Relaxed structures from a DFT study of these cases:
- MoO2Cl2 adsorbed on a full inhibitor layer of acetic acid (bound by AcOH → C2H3O2* + ½ H2; 6.8 per nm²) on bare Co(0001)
- the reaction MoO2Cl2 → MoO2Cl* + Cl* at a full inhibitor layer of acetic acid (bound by AcOH → C2H3O2* + ½ H2; 6.8 per nm²) on bare Co(0001)
- the reaction [C2H3O2]* + MoO2Cl2 → Cl* + [C2H3O2]MoO2Cl* at a full inhibitor layer of acetic acid (bound by AcOH → C2H3O2* + ½ H2; 6.8 per nm²) on bare Co(0001)
- MoO2Cl2 adsorbed on a full inhibitor layer of acetic acid (bound by AcOH → C2H3O2* + ½ H2; 6.8 per nm²), less one molecule per cell, on bare Co(0001)
- the reaction MoO2Cl2 → MoO2Cl* + Cl* at a full inhibitor layer of acetic acid (bound by AcOH → C2H3O2* + ½ H2; 6.8 per nm²), less one molecule per cell, on bare Co(0001)
- the reaction [C2H3O2]* + MoO2Cl2 → Cl* + [C2H3O2]MoO2Cl* at a full inhibitor layer of acetic acid (bound by AcOH → C2H3O2* + ½ H2; 6.8 per nm²), less one molecule per cell, on bare Co(0001)

They can include metastable forms and reference structures, such as a clean host or a free molecule. Learned potentials proposed many of the starting structures, and made any amorphous part.

A slab (C20Cl2Co112H30MoO22, net moment 203.6 μB), relaxed in r2SCAN+rVV10 with the first 56 atoms held:
187
Lattice="13.0347 0 0 -6.5174 11.2884 0 0 0 27.5" pbc="T T F"
Co 3.724 0.537 6
Co 10.242 0.537 6
Co -0.466 1.344 6
Co 6.052 1.344 6
Co 1.862 2.15 6
Co 8.38 2.15 6
Co 4.19 2.957 6
Co 10.707 2.957 6
Co 0 3.763 6
Co 6.517 3.763 6
Co 2.328 4.569 6
Co 8.845 4.569 6
Co -1.862 5.375 6
Co 4.655 5.375 6
Co 0.465 6.182 6
Co 6.983 6.182 6
Co -3.724 6.988 6
Co 2.793 6.988 6
Co -1.397 7.794 6
Co 5.121 7.794 6
Co 0.931 8.601 6
Co 7.448 8.601 6
Co -3.259 9.407 6
Co 3.259 9.407 6
Co -0.931 10.213 6
Co 5.586 10.213 6
Co -5.121 11.02 6
Co 1.397 11.02 6
Co 5.121 0.269 8.001
Co 11.638 0.269 8.001
Co 0.931 1.075 8.001
Co 7.448 1.075 8.001
Co 3.259 1.881 8.001
Co 9.776 1.881 8.001
Co -0.931 2.688 8.001
Co 5.586 2.688 8.001
Co 1.397 3.494 8.001
Co 7.914 3.494 8.001
Co 3.724 4.3 8.001
Co 10.242 4.3 8.001
Co -0.465 5.107 8.001
Co 6.052 5.107 8.001
Co 1.862 5.913 8.001
Co 8.38 5.913 8.001
Co -2.328 6.719 8.001
Co 4.19 6.719 8.001
Co 0 7.526 8.001
Co 6.517 7.526 8.001
Co -4.19 8.332 8.001
Co 2.328 8.332 8.001
Co -1.862 9.138 8.001
Co 4.655 9.138 8.001
Co 0.466 9.945 8.001
Co 6.983 9.945 8.001
Co -3.724 10.751 8.001
Co 2.793 10.751 8.001
Co 10.26 0.535 10.036
Co -0.462 1.354 10.025
Co 1.878 2.168 10.027
Co 8.382 2.179 10.021
Co 10.734 2.986 10.045
Co 0.461 6.202 10.042
Co 7.005 6.177 10.043
Co 2.818 6.997 10.03
Co 7.467 8.617 10.032
Co 3.281 9.428 10.045
Co 3.744 0.531 10.071
Co 6.04 1.353 10.067
Co 4.215 2.98 10.052
Co 0.008 3.755 10.092
Co 6.533 3.766 10.072
Co 2.334 4.559 10.063
Co 8.858 4.575 10.106
Co -1.863 5.391 10.072
Co 4.65 5.381 10.094
Co -3.703 6.98 10.079
Co -1.39 7.803 10.102
Co 5.111 7.796 10.067
Co 0.919 8.619 10.071
Co -3.228 9.427 10.058
Co -0.914 10.227 10.094
Co 5.607 10.192 10.095
Co -5.106 11.002 10.08
Co 1.411 11.011 10.065
Co 0.963 1.113 11.903
Co 7.459 1.092 11.894
Co 3.257 1.879 11.943
Co 9.789 1.883 11.887
Co 1.888 5.944 11.905
Co 6.542 7.563 11.902
Co 2.338 8.365 11.927
Co 11.684 0.282 11.967
Co -0.951 2.63 12.018
Co 5.584 2.713 12.033
Co 3.688 4.282 12.021
Co 10.264 4.303 12.046
Co -0.445 5.124 11.972
Co 6.07 5.124 11.98
Co 8.361 5.911 12.033
Co 0.023 7.519 12.031
Co -4.174 8.333 11.954
Co 4.624 9.126 12.026
Co -1.856 9.159 12.043
Co -3.722 10.755 12.036
Co 2.825 10.815 12.024
Co 5.147 0.295 12.064
Co 7.933 3.465 12.063
Co 1.388 3.573 12.105
Co -2.315 6.722 12.081
Co 4.276 6.729 12.126
Co 0.518 9.957 12.071
Co 6.969 10.017 12.139
O 2.058 1.804 13.617
O 2.532 7.115 13.561
O 7.582 8.269 13.604
O 0.456 4.445 13.716
O 5.271 5.899 13.748
O 6.008 10.927 13.782
O 5.195 0.477 14.019
O -0.757 2.602 14.037
O 5.572 2.671 13.99
O 8.187 3.207 14.004
O 10.173 4.225 13.995
O 3.602 4.454 14.05
O -2.308 6.884 14.043
O 0.374 7.315 14.048
O -1.945 9.084 13.97
O 0.815 10.004 14.033
O -4.042 10.942 14.043
O 2.67 11.247 13.973
O 8.087 6.144 14.053
O 4.675 9.161 14.065
C 2.174 0.792 14.434
C 1.544 7.157 14.415
C 7.764 7.276 14.432
C -0.199 3.621 14.479
C 4.532 5.144 14.503
C 5.315 10.127 14.523
C 5.385 1.581 14.596
C 9.196 3.7 14.587
C -2.096 8 14.592
C 1.721 10.67 14.592
C 1.909 6.986 15.849
C 1.894 1.081 15.867
C -0.225 3.982 15.92
C 7.549 7.592 15.873
H 0.821 1.259 15.967
H 5.885 4.737 16.045
H -0.688 4.967 16.015
C 4.876 5.146 15.953
H 2.21 5.946 16.004
H 6.488 7.807 16.015
C 5.31 10.428 15.988
H 11.389 0.13 16.13
C 5.393 1.605 16.098
C 9.247 3.627 16.086
H 2.771 7.612 16.08
C -1.996 8.065 16.089
H 8.103 8.495 16.132
C 1.7 10.775 16.09
H 2.398 1.995 16.178
H 0.803 4.072 16.277
H 4.904 6.172 16.323
H -0.943 8.203 16.34
H 8.49 0.495 16.399
H 6.373 1.944 16.44
H 9.803 2.73 16.373
H 6.334 10.471 16.361
H 2.187 0.248 16.502
H 5.181 0.617 16.5
H 4.659 2.321 16.468
H -0.768 3.251 16.512
H 8.243 3.562 16.502
H 9.775 4.491 16.486
H 4.175 4.556 16.537
H 7.845 6.76 16.507
H 1.073 7.209 16.507
H -2.535 8.937 16.461
H 4.743 9.685 16.542
H 2.445 10.093 16.505
H 0.721 10.504 16.477
H -2.36 7.153 16.557
O 2.693 3.583 17.979
O 0.523 5.13 18.886
Cl 0.115 1.873 19.05
Mo 1.45 3.734 19.139
Cl 2.319 3.723 21.241

A slab (C20Cl2Co112H30MoO22, net moment 202.6 μB), relaxed in r2SCAN+rVV10 with the first 56 atoms held:
187
Lattice="13.0347 0 0 -6.5174 11.2884 0 0 0 27.5" pbc="T T F"
Co 3.724 0.537 6
Co 10.242 0.537 6
Co -0.466 1.344 6
Co 6.052 1.344 6
Co 1.862 2.15 6
Co 8.38 2.15 6
Co 4.19 2.957 6
Co 10.707 2.957 6
Co 0 3.763 6
Co 6.517 3.763 6
Co 2.328 4.569 6
Co 8.845 4.569 6
Co -1.862 5.375 6
Co 4.655 5.375 6
Co 0.465 6.182 6
Co 6.983 6.182 6
Co -3.724 6.988 6
Co 2.793 6.988 6
Co -1.397 7.794 6
Co 5.121 7.794 6
Co 0.931 8.601 6
Co 7.448 8.601 6
Co -3.259 9.407 6
Co 3.259 9.407 6
Co -0.931 10.213 6
Co 5.586 10.213 6
Co -5.121 11.02 6
Co 1.397 11.02 6
Co 5.121 0.269 8.001
Co 11.638 0.269 8.001
Co 0.931 1.075 8.001
Co 7.448 1.075 8.001
Co 3.259 1.881 8.001
Co 9.776 1.881 8.001
Co -0.931 2.688 8.001
Co 5.586 2.688 8.001
Co 1.397 3.494 8.001
Co 7.914 3.494 8.001
Co 3.724 4.3 8.001
Co 10.242 4.3 8.001
Co -0.465 5.107 8.001
Co 6.052 5.107 8.001
Co 1.862 5.913 8.001
Co 8.38 5.913 8.001
Co -2.328 6.719 8.001
Co 4.19 6.719 8.001
Co 0 7.526 8.001
Co 6.517 7.526 8.001
Co -4.19 8.332 8.001
Co 2.328 8.332 8.001
Co -1.862 9.138 8.001
Co 4.655 9.138 8.001
Co 0.466 9.945 8.001
Co 6.983 9.945 8.001
Co -3.724 10.751 8.001
Co 2.793 10.751 8.001
Co -0.466 1.355 10.027
Co 1.876 2.169 10.031
Co 8.396 2.161 10.025
Co 0.461 6.203 10.04
Co 7.002 6.18 10.042
Co 2.82 6.997 10.023
Co 7.466 8.617 10.038
Co 3.281 9.436 10.044
Co 3.739 0.529 10.066
Co 10.248 0.545 10.059
Co 6.042 1.354 10.066
Co 4.218 2.973 10.057
Co 10.724 2.978 10.07
Co 0.007 3.755 10.098
Co 6.525 3.767 10.058
Co 2.335 4.551 10.062
Co 8.866 4.589 10.071
Co -1.854 5.393 10.065
Co 4.645 5.381 10.097
Co -3.7 6.987 10.083
Co -1.389 7.806 10.1
Co 5.111 7.794 10.072
Co 0.921 8.621 10.067
Co -3.235 9.427 10.062
Co -0.915 10.225 10.092
Co 5.599 10.197 10.088
Co -5.112 11.005 10.078
Co 1.411 11.008 10.071
Co 0.959 1.114 11.907
Co 7.449 1.073 11.895
Co 3.26 1.877 11.941
Co 1.896 5.937 11.891
Co 6.548 7.559 11.909
Co 2.341 8.357 11.914
Co 11.66 0.295 11.973
Co 9.775 1.912 11.995
Co -0.949 2.634 12.022
Co 5.623 2.716 12.046
Co 7.94 3.492 11.966
Co 3.701 4.258 12.022
Co 10.281 4.336 12.018
Co -0.433 5.122 11.976
Co 6.073 5.121 11.98
Co 8.359 5.895 12.026
Co 0.029 7.53 12.026
Co -4.187 8.323 11.975
Co 4.635 9.106 12.024
Co -1.865 9.167 12.042
Co -3.742 10.748 12.03
Co 2.827 10.787 12.037
Co 5.119 0.309 12.05
Co 1.386 3.578 12.131
Co -2.309 6.734 12.078
Co 4.277 6.71 12.143
Co 0.498 9.968 12.078
Co 6.962 10.023 12.121
O 2.53 7.087 13.539
O 2.025 1.796 13.611
O 7.607 8.206 13.639
O 8.724 2.529 13.691
O 0.474 4.441 13.778
O 5.267 5.867 13.774
O 6.005 10.904 13.752
O 5.082 0.539 13.998
O -0.778 2.616 14.048
O 5.85 2.634 14.029
O 10.125 4.233 14.01
O 3.658 4.351 14.049
O 8.075 6.062 14.041
O -2.31 6.889 14.039
O 0.378 7.337 14.036
O -1.972 9.093 13.968
O 0.719 10.068 14.041
O -4.072 10.936 14.048
O 2.757 10.978 14.006
O 4.756 9.082 14.053
C 2.185 0.795 14.433
C 9.331 3.388 14.449
C 1.541 7.126 14.395
C 7.761 7.19 14.445
C -0.214 3.625 14.511
C 4.552 5.083 14.515
C 5.365 10.067 14.509
C 5.495 1.563 14.601
C -2.11 8.006 14.59
C 1.749 10.512 14.614
C 1.903 6.879 15.813
C 2.017 1.12 15.88
C 9.017 3.33 15.908
H 2.114 5.812 15.919
C 7.53 7.469 15.891
H 7.937 3.424 16.028
C -0.323 3.974 15.959
H -0.802 4.954 16.023
C 4.861 5.092 15.973
H 6.468 7.675 16.043
C 5.405 10.353 15.972
H 11.471 0.046 16.133
H 0.959 1.329 16.058
C 5.591 1.489 16.101
H 2.573 2.029 16.116
H 5.887 4.736 16.097
H 2.819 7.416 16.058
C -2.008 8.069 16.086
C 1.803 10.455 16.115
H 8.079 8.365 16.18
H 9.312 2.356 16.304
H -0.954 8.203 16.34
H 6.445 10.415 16.296
H 6.644 1.513 16.386
H 0.668 4.061 16.406
H 9.529 4.126 16.443
H 4.819 6.107 16.369
H 2.508 9.678 16.418
H 8.699 0.106 16.517
H 2.341 0.294 16.508
H 5.149 0.564 16.463
H -0.913 3.234 16.496
H 4.176 4.456 16.527
H 7.826 6.622 16.504
H 1.097 7.154 16.488
H -2.544 8.941 16.46
H 4.884 9.593 16.549
H 0.829 10.224 16.538
H 5.11 2.351 16.561
H -2.378 7.157 16.55
O 4.39 7.788 18.009
O 1.783 8.437 18.865
Cl 2.548 5.254 18.99
Mo 3.145 7.465 19.134
Cl 3.906 7.712 21.264

A slab (C20Co112H30O20, net moment 202.9 μB), relaxed in r2SCAN+rVV10 with the first 56 atoms held:
182
Lattice="13.0347 0 0 -6.5174 11.2884 0 0 0 25" pbc="T T F"
Co 3.724 0.537 6
Co 10.242 0.537 6
Co -0.466 1.344 6
Co 6.052 1.344 6
Co 1.862 2.15 6
Co 8.38 2.15 6
Co 4.19 2.957 6
Co 10.707 2.957 6
Co 0 3.763 6
Co 6.517 3.763 6
Co 2.328 4.569 6
Co 8.845 4.569 6
Co -1.862 5.375 6
Co 4.655 5.375 6
Co 0.465 6.182 6
Co 6.983 6.182 6
Co -3.724 6.988 6
Co 2.793 6.988 6
Co -1.397 7.794 6
Co 5.121 7.794 6
Co 0.931 8.601 6
Co 7.448 8.601 6
Co -3.259 9.407 6
Co 3.259 9.407 6
Co -0.931 10.213 6
Co 5.586 10.213 6
Co -5.121 11.02 6
Co 1.397 11.02 6
Co 5.121 0.269 8.001
Co 11.638 0.269 8.001
Co 0.931 1.075 8.001
Co 7.448 1.075 8.001
Co 3.259 1.881 8.001
Co 9.776 1.881 8.001
Co -0.931 2.688 8.001
Co 5.586 2.688 8.001
Co 1.397 3.494 8.001
Co 7.914 3.494 8.001
Co 3.724 4.3 8.001
Co 10.242 4.3 8.001
Co -0.465 5.107 8.001
Co 6.052 5.107 8.001
Co 1.862 5.913 8.001
Co 8.38 5.913 8.001
Co -2.328 6.719 8.001
Co 4.19 6.719 8.001
Co 0 7.526 8.001
Co 6.517 7.526 8.001
Co -4.19 8.332 8.001
Co 2.328 8.332 8.001
Co -1.862 9.138 8.001
Co 4.655 9.138 8.001
Co 0.466 9.945 8.001
Co 6.983 9.945 8.001
Co -3.724 10.751 8.001
Co 2.793 10.751 8.001
Co -0.466 1.356 10.025
Co 1.877 2.17 10.029
Co 8.396 2.161 10.024
Co 0.463 6.204 10.043
Co 7.003 6.18 10.04
Co 2.817 6.997 10.025
Co 7.466 8.618 10.035
Co 3.28 9.435 10.049
Co 3.74 0.532 10.068
Co 10.248 0.546 10.059
Co 6.041 1.355 10.066
Co 4.218 2.974 10.06
Co 10.723 2.978 10.07
Co 0.008 3.756 10.097
Co 6.526 3.767 10.057
Co 2.334 4.554 10.066
Co 8.867 4.589 10.07
Co -1.854 5.394 10.067
Co 4.645 5.38 10.093
Co -3.698 6.988 10.082
Co -1.388 7.806 10.103
Co 5.111 7.795 10.071
Co 0.922 8.621 10.072
Co -3.234 9.429 10.062
Co -0.914 10.227 10.094
Co 5.598 10.197 10.086
Co -5.112 11.006 10.076
Co 1.412 11.007 10.069
Co 0.959 1.121 11.9
Co 7.446 1.073 11.89
Co 3.253 1.879 11.944
Co 1.901 5.945 11.898
Co 6.552 7.561 11.907
Co 2.345 8.343 11.924
Co 11.659 0.291 11.968
Co 9.771 1.91 11.994
Co -0.95 2.631 12.018
Co 5.621 2.72 12.045
Co 7.938 3.488 11.961
Co 3.698 4.263 12.025
Co 10.282 4.333 12.018
Co -0.433 5.123 11.976
Co 6.07 5.122 11.975
Co 8.358 5.892 12.021
Co 0.028 7.529 12.03
Co -4.192 8.325 11.968
Co 4.637 9.104 12.024
Co -1.866 9.169 12.04
Co -3.743 10.749 12.029
Co 2.827 10.783 12.037
Co 5.118 0.313 12.053
Co 1.38 3.582 12.132
Co -2.314 6.736 12.079
Co 4.281 6.706 12.13
Co 0.498 9.967 12.073
Co 6.958 10.027 12.114
O 2.039 1.796 13.63
O 2.521 7.114 13.596
O 8.728 2.523 13.708
O 7.625 8.201 13.653
O 0.476 4.429 13.8
O 5.255 5.894 13.796
O 6.015 10.899 13.774
O 5.081 0.55 14.011
O 5.836 2.653 14.041
O 10.125 4.234 14.014
O 8.069 6.047 14.046
O -1.971 9.103 13.972
O 0.708 10.074 14.046
O 2.757 10.968 14.021
O -0.784 2.604 14.053
O 3.649 4.367 14.066
O -2.332 6.9 14.052
O 0.355 7.337 14.057
O 4.762 9.074 14.068
O -4.073 10.929 14.056
C 2.177 0.787 14.438
C 1.518 7.135 14.422
C 7.768 7.18 14.444
C 9.321 3.397 14.452
C -0.229 3.618 14.514
C 4.535 5.111 14.523
C 5.365 10.066 14.515
C 5.478 1.581 14.608
C -2.124 8.02 14.591
C 1.733 10.525 14.615
C 1.972 1.099 15.886
C 8.976 3.377 15.907
H 2.089 5.805 15.934
C 1.852 6.867 15.854
C 7.533 7.458 15.894
H 0.912 1.319 16.034
H 7.892 3.464 15.997
C -0.378 3.978 15.96
H -0.854 4.961 16.001
C 4.832 5.131 15.992
H 6.476 7.699 16.02
C 5.377 10.363 15.983
H 11.461 0.067 16.129
C 5.546 1.521 16.113
H 2.534 1.998 16.144
H 5.85 4.76 16.13
H 2.742 7.429 16.137
C -2.027 8.093 16.092
C 1.757 10.513 16.123
H 8.108 8.336 16.191
H 9.271 2.417 16.338
H -0.973 8.237 16.341
H 6.408 10.394 16.338
H 6.592 1.565 16.421
H 0.603 4.057 16.43
H 9.469 4.194 16.429
H 4.801 6.155 16.365
H 8.666 0.168 16.502
H 2.271 0.262 16.513
H 5.105 0.595 16.474
H -0.989 3.245 16.482
H 4.131 4.509 16.544
H 7.796 6.598 16.506
H 1.014 7.103 16.505
H -2.57 8.965 16.456
H 4.811 9.621 16.541
H 2.436 9.725 16.455
H 0.763 10.322 16.521
H 5.041 2.381 16.551
H -2.393 7.181 16.56

A slab (C20Cl2Co112H30MoO22, net moment 202.3 μB), relaxed in r2SCAN+rVV10 with the first 56 atoms held:
187
Lattice="13.0347 0 0 -6.5174 11.2884 0 0 0 27.5" pbc="T T F"
Co 3.724 0.537 6
Co 10.242 0.537 6
Co -0.466 1.344 6
Co 6.052 1.344 6
Co 1.862 2.15 6
Co 8.38 2.15 6
Co 4.19 2.957 6
Co 10.707 2.957 6
Co 0 3.763 6
Co 6.517 3.763 6
Co 2.328 4.569 6
Co 8.845 4.569 6
Co -1.862 5.375 6
Co 4.655 5.375 6
Co 0.465 6.182 6
Co 6.983 6.182 6
Co -3.724 6.988 6
Co 2.793 6.988 6
Co -1.397 7.794 6
Co 5.121 7.794 6
Co 0.931 8.601 6
Co 7.448 8.601 6
Co -3.259 9.407 6
Co 3.259 9.407 6
Co -0.931 10.213 6
Co 5.586 10.213 6
Co -5.121 11.02 6
Co 1.397 11.02 6
Co 5.121 0.269 8.001
Co 11.638 0.269 8.001
Co 0.931 1.075 8.001
Co 7.448 1.075 8.001
Co 3.259 1.881 8.001
Co 9.776 1.881 8.001
Co -0.931 2.688 8.001
Co 5.586 2.688 8.001
Co 1.397 3.494 8.001
Co 7.914 3.494 8.001
Co 3.724 4.3 8.001
Co 10.242 4.3 8.001
Co -0.465 5.107 8.001
Co 6.052 5.107 8.001
Co 1.862 5.913 8.001
Co 8.38 5.913 8.001
Co -2.328 6.719 8.001
Co 4.19 6.719 8.001
Co 0 7.526 8.001
Co 6.517 7.526 8.001
Co -4.19 8.332 8.001
Co 2.328 8.332 8.001
Co -1.862 9.138 8.001
Co 4.655 9.138 8.001
Co 0.466 9.945 8.001
Co 6.983 9.945 8.001
Co -3.724 10.751 8.001
Co 2.793 10.751 8.001
Co -0.451 1.383 10.029
Co 8.403 2.149 10.031
Co 1.903 2.166 10.042
Co 6.526 3.765 10.039
Co 2.345 4.566 10.019
Co 8.869 4.581 10.038
Co -1.87 5.39 10.049
Co 0.461 6.195 10.035
Co 6.996 6.194 10.04
Co 2.817 7.011 10.027
Co 3.74 0.549 10.108
Co 10.212 0.542 10.055
Co 6.038 1.35 10.062
Co 4.213 2.959 10.072
Co 10.723 2.955 10.141
Co 0 3.764 10.06
Co 4.656 5.373 10.062
Co -3.703 6.998 10.081
Co -1.382 7.8 10.099
Co 5.13 7.81 10.061
Co 0.937 8.602 10.107
Co 7.471 8.628 10.066
Co -3.234 9.422 10.063
Co 3.276 9.417 10.052
Co -0.921 10.225 10.09
Co 5.601 10.215 10.061
Co -5.107 11.003 10.057
Co 1.396 10.986 10.058
Co 11.621 0.313 11.884
Co 0.953 1.113 11.887
Co 7.451 1.05 11.879
Co 7.92 3.473 11.931
Co -0.472 5.132 11.946
Co 1.903 5.922 11.867
Co 5.603 2.729 12.026
Co 1.385 3.553 11.972
Co 3.683 4.283 11.995
Co 10.265 4.336 12.01
Co 6.06 5.131 11.96
Co 8.352 5.851 11.975
Co 4.279 6.732 12.021
Co 6.585 7.574 11.959
Co -4.188 8.312 12.022
Co 2.383 8.265 12.014
Co -1.84 9.147 12.028
Co 4.68 9.146 12.024
Co -3.709 10.742 12.014
Co 2.786 10.714 12.014
Co 5.152 0.312 12.083
Co 3.192 1.894 12.064
Co 9.768 1.901 12.147
Co -2.336 6.732 12.073
Co 0.041 7.473 12.053
Co 0.49 9.923 12.082
Co 6.95 10.067 12.096
Co -0.898 2.707 12.193
O 8.536 2.702 13.719
O 0.143 3.85 13.702
O 5.27 6.05 13.709
O 7.742 7.97 13.706
Cl 11.331 1.367 13.86
O 2.476 7.616 13.926
O -1.868 9.058 13.939
O 5.282 0.561 14.034
O 2.565 1.725 13.963
O 5.745 2.743 13.994
O 10.163 4.202 13.98
O 3.719 4.482 13.97
O 8.035 5.784 13.979
O -2.43 6.905 14.035
O 0.301 7.123 14.011
O 4.834 9.035 13.97
O 6.622 10.364 14.028
O -3.83 10.785 13.956
O 2.675 10.883 13.955
O 0.66 9.955 14.059
C 4.545 5.28 14.447
C 7.872 6.922 14.449
C 2.505 0.584 14.543
C 9.249 3.507 14.451
C 5.49 1.665 14.602
C 1.407 7.359 14.562
C -2.105 8 14.576
C 5.673 9.746 14.587
C 1.65 10.518 14.593
C 0.207 3.801 14.981
H 1.917 5.025 15.146
H 2.148 3.365 15.584
O -0.76 3.349 15.665
C 1.452 4.202 15.67
C 8.925 3.556 15.9
C 4.745 5.382 15.923
C 7.768 7.153 15.92
C 2.134 0.557 15.992
H 7.849 3.707 16.004
H 1.049 0.672 16.054
C 5.42 1.717 16.103
C 1.472 7.36 16.063
C -1.99 8.085 16.069
C 5.495 9.9 16.068
C 1.635 10.827 16.062
H 8.276 0.615 16.183
H 5.747 5.014 16.155
H 4.696 6.429 16.223
H 6.717 7.32 16.161
H 8.303 8.063 16.183
H -0.993 8.453 16.307
H 4.996 10.857 16.255
H 4.663 2.446 16.395
H 9.186 2.605 16.371
H 9.476 4.357 16.385
H 2.445 7.021 16.41
H 1.342 8.388 16.4
H -2.693 8.831 16.442
H -4.118 10.889 16.435
H 5.173 0.742 16.514
H 6.373 2.058 16.509
H 4.009 4.795 16.466
H 8.144 6.305 16.486
H 0.674 6.758 16.493
H -2.159 7.123 16.546
H 4.862 9.106 16.462
H 0.705 10.511 16.528
H 2.578 1.374 16.555
H 6.453 9.922 16.584
H 2.493 10.369 16.555
H 1.271 4.437 16.718
Mo -0.938 2.744 17.582
O 10.834 1.595 17.682
O 0.558 2.251 18.228
Cl -1.48 4.897 18.293

A slab (C20Cl2Co112H30MoO22, net moment 202.1 μB), relaxed in r2SCAN+rVV10 with the first 56 atoms held:
187
Lattice="13.0347 0 0 -6.5174 11.2884 0 0 0 27.5" pbc="T T F"
Co 3.724 0.537 6
Co 10.242 0.537 6
Co -0.466 1.344 6
Co 6.052 1.344 6
Co 1.862 2.15 6
Co 8.38 2.15 6
Co 4.19 2.957 6
Co 10.707 2.957 6
Co 0 3.763 6
Co 6.517 3.763 6
Co 2.328 4.569 6
Co 8.845 4.569 6
Co -1.862 5.375 6
Co 4.655 5.375 6
Co 0.465 6.182 6
Co 6.983 6.182 6
Co -3.724 6.988 6
Co 2.793 6.988 6
Co -1.397 7.794 6
Co 5.121 7.794 6
Co 0.931 8.601 6
Co 7.448 8.601 6
Co -3.259 9.407 6
Co 3.259 9.407 6
Co -0.931 10.213 6
Co 5.586 10.213 6
Co -5.121 11.02 6
Co 1.397 11.02 6
Co 5.121 0.269 8.001
Co 11.638 0.269 8.001
Co 0.931 1.075 8.001
Co 7.448 1.075 8.001
Co 3.259 1.881 8.001
Co 9.776 1.881 8.001
Co -0.931 2.688 8.001
Co 5.586 2.688 8.001
Co 1.397 3.494 8.001
Co 7.914 3.494 8.001
Co 3.724 4.3 8.001
Co 10.242 4.3 8.001
Co -0.465 5.107 8.001
Co 6.052 5.107 8.001
Co 1.862 5.913 8.001
Co 8.38 5.913 8.001
Co -2.328 6.719 8.001
Co 4.19 6.719 8.001
Co 0 7.526 8.001
Co 6.517 7.526 8.001
Co -4.19 8.332 8.001
Co 2.328 8.332 8.001
Co -1.862 9.138 8.001
Co 4.655 9.138 8.001
Co 0.466 9.945 8.001
Co 6.983 9.945 8.001
Co -3.724 10.751 8.001
Co 2.793 10.751 8.001
Co 10.247 0.553 10.01
Co -0.431 1.396 9.98
Co 2.319 4.567 10.002
Co 6.989 6.178 10.031
Co 7.462 8.608 10.015
Co -3.234 9.425 10.049
Co -0.927 10.216 10.047
Co 5.61 10.153 10.025
Co 1.379 11.032 10.038
Co 3.736 0.547 10.101
Co 6.051 1.351 10.073
Co 1.901 2.162 10.069
Co 8.371 2.177 10.07
Co 4.201 2.959 10.056
Co 10.71 2.992 10.052
Co 0.011 3.797 10.064
Co 6.519 3.778 10.053
Co 8.845 4.577 10.085
Co -1.856 5.389 10.075
Co 4.623 5.389 10.106
Co 0.468 6.193 10.075
Co -3.703 6.981 10.057
Co 2.823 7.008 10.114
Co -1.374 7.799 10.099
Co 5.083 7.763 10.122
Co 0.954 8.591 10.089
Co 3.254 9.407 10.056
Co -5.106 11.005 10.078
Co 11.724 0.248 11.791
Co 0.918 1.073 11.931
Co 1.919 5.908 11.92
Co 6.539 7.574 11.898
Co -4.186 8.338 11.926
Co 2.832 10.785 11.942
Co 5.167 0.287 12.032
Co 7.507 1.071 12.014
Co 9.826 1.89 11.999
Co -0.95 2.669 11.981
Co 5.61 2.683 11.987
Co 1.366 3.48 11.997
Co 7.907 3.517 12.047
Co 3.674 4.241 11.975
Co 10.206 4.375 12.032
Co -0.474 5.101 12.04
Co 6.009 5.127 11.966
Co 8.319 5.939 12.004
Co -2.34 6.753 12.046
Co -1.854 9.143 12.032
Co 4.645 9.19 12.01
Co 0.448 9.935 11.959
Co -3.678 10.728 12.032
Co 3.23 1.843 12.099
Co 0.047 7.489 12.071
Co 2.335 8.428 12.127
Co 6.994 9.995 12.13
Co 4.272 6.8 12.566
O 8.799 0.619 13.522
O 11.122 2.174 13.6
O 7.54 8.34 13.596
O 2.199 6.213 13.797
O 5.743 2.606 13.916
O 1 3.179 13.891
O 3.682 4.19 13.939
O 5.601 5.309 13.856
O 0.467 10.007 13.865
Cl 0.148 0.22 14.036
O 5.363 0.433 13.981
Mo 10.617 0.464 13.997
O 3.028 1.616 14.017
O 8.091 3.401 13.987
O 10.054 4.428 13.96
O -0.477 4.829 13.98
O 8.066 6.22 13.982
O -2.431 6.909 13.981
O -1.861 9.051 13.967
O -3.749 10.695 13.985
O 0.27 7.281 14.074
O 2.344 8.904 14.14
O 4.689 9.661 14.08
C 7.775 7.343 14.401
O 4.616 7.5 14.439
C 5.685 1.512 14.531
C 0.164 3.891 14.514
C 4.667 4.712 14.493
C 1.272 6.693 14.528
C 2.895 0.503 14.59
C 9.068 3.954 14.565
C -2.109 7.977 14.562
C 1.358 9.551 14.595
C 4.635 8.659 14.882
C -0.106 3.555 15.948
C 7.663 7.581 15.868
C 6.093 1.507 15.973
H 7.186 1.467 15.984
H -0.841 2.745 15.954
C 4.73 4.755 15.986
C 1.47 6.494 15.999
C 2.834 0.481 16.09
C 9.051 4.03 16.062
C -2.028 7.975 16.062
H 7.714 8.643 16.1
C 1.244 9.828 16.066
H 1.695 5.444 16.182
H 6.699 7.179 16.187
H 5.76 4.651 16.322
H 4.367 5.738 16.295
H 2.35 7.063 16.302
H 0.207 10.037 16.306
H 1.837 10.716 16.301
H 1.79 0.354 16.389
Cl 10.59 0.739 16.393
H 0.797 3.19 16.437
H 4.091 3.988 16.419
H 8.044 4.263 16.407
H 9.761 4.781 16.402
H 8.44 7.023 16.385
H -1.057 8.366 16.358
C 4.66 8.882 16.359
H 5.699 0.641 16.495
H 3.203 1.414 16.509
H 5.793 2.425 16.469
H 9.341 3.06 16.472
H -0.532 4.405 16.476
H -2.157 6.967 16.452
H -2.789 8.638 16.475
H -3.113 10.923 16.469
H 0.601 6.801 16.575
H 5.494 9.529 16.629
H 1.617 9.006 16.67
H 3.761 9.41 16.665
H 4.73 7.93 16.879
